Relaxed structures from a DFT study of these cases:
- Sb in place of one Pt atom in the top plane of the Pt(111) surface
- Sb in place of one Pt atom 2.3 Å below the Pt(111) surface
- Sb in place of one Pt atom 4.6 Å below the Pt(111) surface

They can include metastable forms, forms that only their symmetry keeps from distorting, and reference structures, such as a clean host or a free molecule. Many lattices were held, and may come from another functional. Learned potentials proposed many of the starting structures, and made any amorphous part.

A slab (41 Pt and 1 Sb atoms), relaxed in rev-vdW-DF2 with the first 14 atoms held:
42
Lattice="7.3901 0 0 -3.695 6.4 0 0 0 24.9" pbc="T T F"
Pt 4.223 0.61 5.5
Pt -0.528 1.524 5.5
Pt 2.111 2.438 5.5
Pt 4.751 3.352 5.5
Pt 0 4.267 5.5
Pt 2.639 5.181 5.5
Pt -2.112 6.095 5.5
Pt 5.807 0.305 7.781
Pt 1.056 1.219 7.781
Pt 3.695 2.133 7.781
Pt -1.056 3.048 7.781
Pt 1.584 3.962 7.781
Pt 4.223 4.876 7.781
Pt -0.528 5.79 7.781
Pt 7.383 0 10.048
Pt 2.643 0.909 10.049
Pt 0.531 2.749 10.049
Pt 5.277 1.829 10.058
Pt 3.168 3.658 10.058
Pt -1.584 4.57 10.058
Pt 1.055 5.486 10.062
Pt 4.222 0.608 12.342
Pt -0.531 1.52 12.317
Pt 2.107 2.442 12.317
Pt 4.749 3.353 12.331
Pt 0.001 4.269 12.342
Pt 2.635 5.183 12.341
Pt -2.108 6.097 12.317
Pt 5.799 0.3 14.644
Pt 1.053 1.221 14.581
Pt 3.691 2.137 14.599
Pt -1.059 3.046 14.599
Pt 1.577 3.97 14.644
Pt 4.222 4.878 14.599
Pt -0.523 5.791 14.644
Pt 2.624 0.965 16.913
Pt 5.287 1.85 16.919
Pt 0.487 2.711 16.913
Pt 3.173 3.639 16.919
Pt -1.611 4.576 16.919
Pt -3.652 6.388 16.914
Sb 1.052 5.488 17.104

A slab (41 Pt and 1 Sb atoms), relaxed in rev-vdW-DF2 with the first 14 atoms held:
42
Lattice="7.3901 0 0 -3.695 6.4 0 0 0 24.9" pbc="T T F"
Pt 4.223 0.61 5.5
Pt -0.528 1.524 5.5
Pt 2.111 2.438 5.5
Pt 4.751 3.352 5.5
Pt 0 4.267 5.5
Pt 2.639 5.181 5.5
Pt -2.112 6.095 5.5
Pt 5.807 0.305 7.781
Pt 1.056 1.219 7.781
Pt 3.695 2.133 7.781
Pt -1.056 3.048 7.781
Pt 1.584 3.962 7.781
Pt 4.223 4.876 7.781
Pt -0.528 5.79 7.781
Pt 2.644 0.92 10.044
Pt 5.283 1.821 10.045
Pt 1.05 5.485 10.045
Pt 0.529 2.742 10.059
Pt 3.169 3.66 10.065
Pt -1.585 4.569 10.065
Pt -3.691 6.398 10.064
Pt 4.225 0.606 12.322
Pt -0.529 1.526 12.329
Pt 2.111 2.43 12.329
Pt 4.745 3.354 12.342
Pt 0.008 4.264 12.329
Pt 2.65 5.183 12.341
Pt -2.109 6.084 12.339
Pt 5.82 0.336 14.617
Pt 1.078 1.202 14.614
Pt 3.658 2.119 14.617
Pt -1.074 3.029 14.615
Pt 1.584 3.979 14.613
Pt -0.501 5.755 14.616
Sb 4.224 4.87 14.829
Pt 2.631 0.888 16.939
Pt 5.262 1.833 16.939
Pt 0.525 2.735 16.909
Pt 1.071 5.482 16.939
Pt 7.377 0.016 17.03
Pt 3.148 3.628 17.03
Pt -1.561 4.559 17.03

A slab (41 Pt and 1 Sb atoms), relaxed in rev-vdW-DF2 with the first 14 atoms held:
42
Lattice="7.3901 0 0 -3.695 6.4 0 0 0 24.9" pbc="T T F"
Pt 4.223 0.61 5.5
Pt -0.528 1.524 5.5
Pt 2.111 2.438 5.5
Pt 4.751 3.352 5.5
Pt 0 4.267 5.5
Pt 2.639 5.181 5.5
Pt -2.112 6.095 5.5
Pt 5.807 0.305 7.781
Pt 1.056 1.219 7.781
Pt 3.695 2.133 7.781
Pt -1.056 3.048 7.781
Pt 1.584 3.962 7.781
Pt 4.223 4.876 7.781
Pt -0.528 5.79 7.781
Pt 0.002 0.002 10.062
Pt 2.637 0.913 10.063
Pt 5.278 1.827 10.062
Pt 0.531 2.739 10.063
Pt 3.169 3.658 10.062
Pt -1.581 4.569 10.062
Pt 1.057 5.484 10.071
Pt 4.204 0.605 12.353
Pt -0.534 1.498 12.353
Pt 2.097 2.453 12.352
Sb 4.752 3.35 12.399
Pt 0.013 4.247 12.354
Pt 2.649 5.197 12.353
Pt -2.087 6.097 12.353
Pt 5.805 0.298 14.65
Pt 1.055 1.215 14.652
Pt 3.678 2.116 14.655
Pt -1.039 3.037 14.656
Pt 1.58 3.96 14.65
Pt 4.218 4.892 14.655
Pt -0.526 5.787 14.65
Pt 5.274 1.824 16.948
Pt 3.165 3.653 16.948
Pt -1.587 4.566 16.949
Pt 7.38 0.012 16.982
Pt 2.624 0.896 16.983
Pt 0.542 2.735 16.982
Pt 1.053 5.481 16.959
